Relaxed structures from a DFT study of cyclo[C(CCH3)CCCHCH] adsorbed on Ni/Si-terminated NiSi(111)

They can include metastable forms and reference structures, such as a clean host or a free molecule. Learned potentials proposed many of the starting structures, and made any amorphous part.

A slab (C7H5Ni42Si48), relaxed in rev-vdW-DF2 with the first 51 atoms held:
102
Lattice="12.2077 0 0 -3.6401 9.4845 0 0 0 25" pbc="T T F"
Si 10.925 0.632 6
Si 5.643 3.794 6
Si 0.36 6.955 6
Ni 10.224 2.833 6.214
Ni 4.942 5.995 6.214
Ni -0.341 9.156 6.214
Si 5.426 0.475 6.349
Si 0.144 3.637 6.349
Si 7.069 6.798 6.349
Si 1.746 1.488 6.425
Si 8.671 4.65 6.425
Si 3.389 7.811 6.425
Ni 3.874 2.291 6.56
Ni -1.409 5.453 6.56
Ni 5.516 8.614 6.56
Si 8.455 1.331 6.774
Si 3.172 4.492 6.774
Si -2.11 7.654 6.774
Ni 6.365 2.25 7.511
Ni 1.083 5.412 7.511
Ni 8.008 8.573 7.511
Ni -0.119 1.743 7.78
Ni 6.806 4.905 7.78
Ni 1.523 8.066 7.78
Si 9.998 2.662 8.517
Si 4.716 5.824 8.517
Si -0.567 8.985 8.517
Ni 2.372 1.702 8.731
Ni 9.297 4.863 8.731
Ni 4.015 8.025 8.731
Si 6.102 0.357 8.942
Si 4.499 2.505 8.866
Si 0.82 3.518 8.942
Si -0.783 5.667 8.866
Si 7.745 6.68 8.942
Si 6.142 8.828 8.866
Ni 8.229 1.16 9.077
Ni 2.947 4.321 9.077
Ni -2.336 7.483 9.077
Si 0.603 0.2 9.291
Si 7.528 3.361 9.291
Si 2.246 6.522 9.291
Ni 10.721 1.119 10.028
Ni 5.438 4.28 10.028
Ni 0.156 7.441 10.028
Ni 4.236 0.612 10.296
Ni -1.046 3.773 10.296
Ni 5.879 6.934 10.296
Si 2.147 1.531 11.033
Si 9.072 4.692 11.033
Si 3.789 7.854 11.033
Ni 6.727 0.546 11.219
Ni 8.383 6.886 11.214
Ni 1.423 3.715 11.299
Si 8.864 1.346 11.427
Si 3.571 4.509 11.439
Si -1.702 7.688 11.399
Si 5.198 2.368 11.465
Si -0.104 5.533 11.475
Si 6.804 8.685 11.504
Ni 0.37 0.016 11.583
Ni 7.319 3.179 11.589
Ni 2.035 6.325 11.579
Si -0.359 2.205 11.748
Si 6.625 5.401 11.794
Si 1.304 8.555 11.796
Ni -0.812 9.473 12.543
Ni 9.728 3.144 12.611
Ni 4.484 6.303 12.556
Ni 3.317 2.604 12.796
Ni -1.996 5.82 12.836
Ni 4.897 8.938 12.861
Si 6.52 0.35 13.615
Si 8.183 6.642 13.617
Ni 5.709 2.56 13.722
Si 1.303 3.149 13.711
Ni 0.409 5.783 13.691
Ni 7.329 8.864 13.74
Si 0.893 0.08 13.946
Ni -0.568 1.862 13.93
Si 2.618 6.685 13.907
Si 9.435 1.232 14.041
Si 7.833 3.23 13.99
Ni 6.437 5.061 13.991
Si -1.108 7.624 14.034
Ni 1.074 8.317 14.007
Si 4.284 4.38 14.06
Si -1.157 4.123 14.22
Si 4.139 1.004 14.28
Si 5.815 7.238 14.274
C 1.551 4.58 14.886
C 2.906 5.099 15.179
C -0.68 4.6 15.982
C 0.7 4.828 16.056
C 2.839 5.518 16.581
H 9.934 5.762 16.818
C -1.639 4.895 17.084
C 1.565 5.377 17.078
H 3.687 5.938 17.124
H 9.877 4.052 17.247
H -1.134 5.124 18.034
H 1.248 5.678 18.076

A slab (C7H5Ni42Si48), relaxed in rev-vdW-DF2 with the first 51 atoms held:
102
Lattice="12.2077 0 0 -3.6401 9.4845 0 0 0 25" pbc="T T F"
Si 10.925 0.632 6
Si 5.643 3.794 6
Si 0.36 6.955 6
Ni 10.224 2.833 6.214
Ni 4.942 5.995 6.214
Ni -0.341 9.156 6.214
Si 5.426 0.475 6.349
Si 0.144 3.637 6.349
Si 7.069 6.798 6.349
Si 1.746 1.488 6.425
Si 8.671 4.65 6.425
Si 3.389 7.811 6.425
Ni 3.874 2.291 6.56
Ni -1.409 5.453 6.56
Ni 5.516 8.614 6.56
Si 8.455 1.331 6.774
Si 3.172 4.492 6.774
Si -2.11 7.654 6.774
Ni 6.365 2.25 7.511
Ni 1.083 5.412 7.511
Ni 8.008 8.573 7.511
Ni -0.119 1.743 7.78
Ni 6.806 4.905 7.78
Ni 1.523 8.066 7.78
Si 9.998 2.662 8.517
Si 4.716 5.824 8.517
Si -0.567 8.985 8.517
Ni 2.372 1.702 8.731
Ni 9.297 4.863 8.731
Ni 4.015 8.025 8.731
Si 6.102 0.357 8.942
Si 4.499 2.505 8.866
Si 0.82 3.518 8.942
Si -0.783 5.667 8.866
Si 7.745 6.68 8.942
Si 6.142 8.828 8.866
Ni 8.229 1.16 9.077
Ni 2.947 4.321 9.077
Ni -2.336 7.483 9.077
Si 0.603 0.2 9.291
Si 7.528 3.361 9.291
Si 2.246 6.522 9.291
Ni 10.721 1.119 10.028
Ni 5.438 4.28 10.028
Ni 0.156 7.441 10.028
Ni 4.236 0.612 10.296
Ni -1.046 3.773 10.296
Ni 5.879 6.934 10.296
Si 2.147 1.531 11.033
Si 9.072 4.692 11.033
Si 3.789 7.854 11.033
Ni 6.706 0.554 11.249
Ni 1.434 3.721 11.251
Ni 8.336 6.882 11.305
Si 8.833 1.325 11.394
Si 3.581 4.513 11.416
Si -1.7 7.708 11.373
Si 6.799 8.714 11.447
Si 5.176 2.369 11.508
Si -0.069 5.539 11.454
Ni 0.378 0.006 11.554
Ni 7.309 3.199 11.599
Ni 2.034 6.329 11.589
Si -0.306 2.222 11.806
Si 6.567 5.394 11.847
Si 1.303 8.544 11.805
Ni 9.767 3.099 12.451
Ni 4.457 6.308 12.621
Ni -0.828 9.474 12.606
Ni -1.964 5.772 12.657
Ni 3.274 2.6 12.853
Ni 4.909 8.947 12.851
Si 6.519 0.228 13.639
Si 1.196 3.464 13.646
Ni 5.764 2.506 13.747
Si 8.479 6.905 13.743
Ni 7.386 8.914 13.676
Ni 0.3 5.619 13.777
Si 0.91 0.272 13.884
Si 9.475 1.23 14.015
Ni -0.601 1.995 14.022
Si 7.953 3.144 14.043
Si 4.135 4.364 14.003
Si 2.455 6.305 13.961
Si -1.13 7.515 13.959
Ni 1.077 8.172 13.995
Ni 6.293 5.028 14.08
Si 5.854 7.346 14.201
Si 4.206 0.929 14.27
Si -1.536 4.15 14.308
C 8.136 5.527 14.968
C 9.032 4.386 15.33
C 5.943 6.376 15.815
C 7.138 5.639 16.028
H 3.877 6.667 16.418
C 8.62 4.006 16.68
C 4.847 6.367 16.842
C 7.512 4.714 17.078
H 9.095 3.205 17.246
H 4.725 5.381 17.317
H 5.085 7.099 17.634
H 6.961 4.562 18.005

A slab (C7H5Ni42Si48), relaxed in rev-vdW-DF2 with the first 51 atoms held:
102
Lattice="12.2077 0 0 -3.6401 9.4845 0 0 0 25" pbc="T T F"
Si 10.925 0.632 6
Si 5.643 3.794 6
Si 0.36 6.955 6
Ni 10.224 2.833 6.214
Ni 4.942 5.995 6.214
Ni -0.341 9.156 6.214
Si 5.426 0.475 6.349
Si 0.144 3.637 6.349
Si 7.069 6.798 6.349
Si 1.746 1.488 6.425
Si 8.671 4.65 6.425
Si 3.389 7.811 6.425
Ni 3.874 2.291 6.56
Ni -1.409 5.453 6.56
Ni 5.516 8.614 6.56
Si 8.455 1.331 6.774
Si 3.172 4.492 6.774
Si -2.11 7.654 6.774
Ni 6.365 2.25 7.511
Ni 1.083 5.412 7.511
Ni 8.008 8.573 7.511
Ni -0.119 1.743 7.78
Ni 6.806 4.905 7.78
Ni 1.523 8.066 7.78
Si 9.998 2.662 8.517
Si 4.716 5.824 8.517
Si -0.567 8.985 8.517
Ni 2.372 1.702 8.731
Ni 9.297 4.863 8.731
Ni 4.015 8.025 8.731
Si 6.102 0.357 8.942
Si 4.499 2.505 8.866
Si 0.82 3.518 8.942
Si -0.783 5.667 8.866
Si 7.745 6.68 8.942
Si 6.142 8.828 8.866
Ni 8.229 1.16 9.077
Ni 2.947 4.321 9.077
Ni -2.336 7.483 9.077
Si 0.603 0.2 9.291
Si 7.528 3.361 9.291
Si 2.246 6.522 9.291
Ni 10.721 1.119 10.028
Ni 5.438 4.28 10.028
Ni 0.156 7.441 10.028
Ni 4.236 0.612 10.296
Ni -1.046 3.773 10.296
Ni 5.879 6.934 10.296
Si 2.147 1.531 11.033
Si 9.072 4.692 11.033
Si 3.789 7.854 11.033
Ni 6.727 0.543 11.22
Ni 8.383 6.889 11.207
Ni 1.423 3.712 11.296
Si 8.863 1.337 11.425
Si 3.568 4.507 11.438
Si -1.701 7.686 11.389
Si 5.198 2.367 11.461
Si -0.104 5.526 11.529
Si 6.804 8.685 11.504
Ni 0.369 0.018 11.587
Ni 7.318 3.179 11.588
Ni 2.019 6.315 11.594
Si -0.35 2.205 11.741
Si 6.633 5.402 11.79
Si 1.303 8.554 11.796
Ni 4.486 6.303 12.547
Ni -0.804 9.474 12.534
Ni 9.732 3.134 12.582
Ni 3.324 2.6 12.798
Ni -1.999 5.818 12.828
Ni 4.899 8.936 12.865
Si 6.519 0.342 13.613
Si 8.19 6.655 13.608
Ni 5.721 2.552 13.714
Si 1.32 3.129 13.729
Ni 7.326 8.873 13.739
Ni 0.337 5.804 13.847
Ni -0.562 1.862 13.932
Si 2.611 6.683 13.879
Si 0.89 0.08 13.952
Si 7.846 3.21 13.989
Si 4.32 4.373 14.044
Ni 6.464 5.055 13.984
Si -1.129 7.662 14.012
Ni 1.075 8.325 14.014
Si 9.435 1.233 14.051
Si -1.179 4.077 14.206
Si 4.139 1.012 14.293
Si 5.823 7.231 14.272
C 1.613 4.565 14.89
C 2.963 5.086 15.166
C -0.654 4.92 15.805
C 0.745 4.996 15.978
H 9.633 5.775 16.322
C 2.882 5.653 16.511
C -1.606 5.534 16.785
C 1.584 5.627 16.97
H 3.732 6.097 17.03
H -1.198 6.449 17.243
H -1.81 4.813 17.596
H 1.238 6.057 17.908

A slab (C7H5Ni42Si48), relaxed in rev-vdW-DF2 with the first 51 atoms held:
102
Lattice="12.2077 0 0 -3.6401 9.4845 0 0 0 25" pbc="T T F"
Si 10.925 0.632 6
Si 5.643 3.794 6
Si 0.36 6.955 6
Ni 10.224 2.833 6.214
Ni 4.942 5.995 6.214
Ni -0.341 9.156 6.214
Si 5.426 0.475 6.349
Si 0.144 3.637 6.349
Si 7.069 6.798 6.349
Si 1.746 1.488 6.425
Si 8.671 4.65 6.425
Si 3.389 7.811 6.425
Ni 3.874 2.291 6.56
Ni -1.409 5.453 6.56
Ni 5.516 8.614 6.56
Si 8.455 1.331 6.774
Si 3.172 4.492 6.774
Si -2.11 7.654 6.774
Ni 6.365 2.25 7.511
Ni 1.083 5.412 7.511
Ni 8.008 8.573 7.511
Ni -0.119 1.743 7.78
Ni 6.806 4.905 7.78
Ni 1.523 8.066 7.78
Si 9.998 2.662 8.517
Si 4.716 5.824 8.517
Si -0.567 8.985 8.517
Ni 2.372 1.702 8.731
Ni 9.297 4.863 8.731
Ni 4.015 8.025 8.731
Si 6.102 0.357 8.942
Si 4.499 2.505 8.866
Si 0.82 3.518 8.942
Si -0.783 5.667 8.866
Si 7.745 6.68 8.942
Si 6.142 8.828 8.866
Ni 8.229 1.16 9.077
Ni 2.947 4.321 9.077
Ni -2.336 7.483 9.077
Si 0.603 0.2 9.291
Si 7.528 3.361 9.291
Si 2.246 6.522 9.291
Ni 10.721 1.119 10.028
Ni 5.438 4.28 10.028
Ni 0.156 7.441 10.028
Ni 4.236 0.612 10.296
Ni -1.046 3.773 10.296
Ni 5.879 6.934 10.296
Si 2.147 1.531 11.033
Si 9.072 4.692 11.033
Si 3.789 7.854 11.033
Ni 8.387 6.888 11.211
Ni 6.691 0.562 11.316
Ni 1.428 3.727 11.252
Si 8.856 1.324 11.421
Si 5.17 2.396 11.411
Si 3.559 4.561 11.379
Si -1.683 7.687 11.442
Si -0.111 5.537 11.502
Si 6.817 8.682 11.506
Ni 0.386 0 11.572
Ni 7.333 3.169 11.568
Ni 2.023 6.348 11.602
Si -0.353 2.187 11.763
Si 6.639 5.402 11.789
Si 1.281 8.547 11.789
Ni 9.794 3.136 12.519
Ni 2.815 0.01 12.615
Ni 4.458 6.289 12.64
Ni 3.291 2.63 12.757
Ni -1.979 5.781 12.875
Ni 4.918 8.924 12.863
Ni 5.827 2.434 13.573
Si 1.138 3.395 13.55
Si 8.21 6.665 13.608
Si 6.498 0.205 13.707
Ni 7.358 8.881 13.738
Si 4.458 4.243 13.848
Ni 0.435 5.656 13.779
Si 7.915 3.203 13.936
Si 0.919 0.121 13.968
Si 9.478 1.244 14.031
Ni -0.534 1.891 13.986
Ni 6.515 5.04 13.996
Si 2.573 6.651 13.953
Ni 1.029 8.268 13.981
Si -1.128 7.585 14.066
Si 4.108 1.046 14.319
Si -1.188 4.077 14.309
Si 5.855 7.249 14.293
C 2.775 3.758 14.63
C 2.072 5.092 14.962
C 3.429 1.699 15.943
C 2.858 2.957 15.886
C 1.813 4.979 16.384
C 2.253 3.783 16.905
H 1.334 5.773 16.957
H 2.871 0.024 17.183
C 3.538 0.904 17.212
H 4.559 0.511 17.348
H 2.15 3.495 17.951
H 3.279 1.494 18.103

A slab (C7H5Ni42Si48), relaxed in rev-vdW-DF2 with the first 51 atoms held:
102
Lattice="12.2077 0 0 -3.6401 9.4845 0 0 0 25" pbc="T T F"
Si 10.925 0.632 6
Si 5.643 3.794 6
Si 0.36 6.955 6
Ni 10.224 2.833 6.214
Ni 4.942 5.995 6.214
Ni -0.341 9.156 6.214
Si 5.426 0.475 6.349
Si 0.144 3.637 6.349
Si 7.069 6.798 6.349
Si 1.746 1.488 6.425
Si 8.671 4.65 6.425
Si 3.389 7.811 6.425
Ni 3.874 2.291 6.56
Ni -1.409 5.453 6.56
Ni 5.516 8.614 6.56
Si 8.455 1.331 6.774
Si 3.172 4.492 6.774
Si -2.11 7.654 6.774
Ni 6.365 2.25 7.511
Ni 1.083 5.412 7.511
Ni 8.008 8.573 7.511
Ni -0.119 1.743 7.78
Ni 6.806 4.905 7.78
Ni 1.523 8.066 7.78
Si 9.998 2.662 8.517
Si 4.716 5.824 8.517
Si -0.567 8.985 8.517
Ni 2.372 1.702 8.731
Ni 9.297 4.863 8.731
Ni 4.015 8.025 8.731
Si 6.102 0.357 8.942
Si 4.499 2.505 8.866
Si 0.82 3.518 8.942
Si -0.783 5.667 8.866
Si 7.745 6.68 8.942
Si 6.142 8.828 8.866
Ni 8.229 1.16 9.077
Ni 2.947 4.321 9.077
Ni -2.336 7.483 9.077
Si 0.603 0.2 9.291
Si 7.528 3.361 9.291
Si 2.246 6.522 9.291
Ni 10.721 1.119 10.028
Ni 5.438 4.28 10.028
Ni 0.156 7.441 10.028
Ni 4.236 0.612 10.296
Ni -1.046 3.773 10.296
Ni 5.879 6.934 10.296
Si 2.147 1.531 11.033
Si 9.072 4.692 11.033
Si 3.789 7.854 11.033
Ni 6.725 0.578 11.247
Ni 1.432 3.692 11.235
Ni 8.324 6.89 11.346
Si 8.862 1.332 11.42
Si 3.572 4.473 11.422
Si -1.729 7.66 11.42
Si 5.155 2.361 11.515
Si -0.11 5.521 11.467
Si 6.808 8.69 11.53
Ni -3.266 9.47 11.545
Ni 7.289 3.16 11.603
Ni 2.026 6.315 11.573
Si 1.388 8.544 11.736
Si -0.362 2.223 11.783
Si 6.592 5.366 11.802
Ni 4.483 6.271 12.509
Ni -0.703 9.467 12.473
Ni 9.727 3.12 12.556
Ni -2.011 5.757 12.821
Ni 3.252 2.59 12.887
Ni 4.915 8.938 12.869
Si 1.219 3.436 13.625
Si 6.507 0.286 13.669
Si 1.003 0.446 13.698
Ni 0.451 5.653 13.712
Ni 5.634 2.459 13.795
Ni 7.385 8.844 13.814
Si 2.598 6.283 13.949
Si -0.92 7.512 13.855
Ni 1.243 8.133 13.901
Ni -0.598 1.963 13.989
Si 7.789 3.117 13.977
Ni 6.433 4.998 14.019
Si 8.289 6.449 14.015
Si 9.468 1.22 14.061
Si 4.215 4.384 14.054
Si 5.822 7.194 14.136
Si -1.16 4.146 14.246
Si 4.03 0.832 14.369
C -2.121 8.483 14.902
C 8.755 7.896 15.19
C 3.135 0.596 16.03
C -1.651 9.275 16.067
C 8.475 8.329 16.542
H 3.469 2.449 17.087
H 7.56 8.093 17.086
C -2.695 9.102 17.051
C 3.608 1.362 17.231
H 4.687 1.215 17.4
H 0.932 0.083 18.036
H 3.078 1.069 18.149
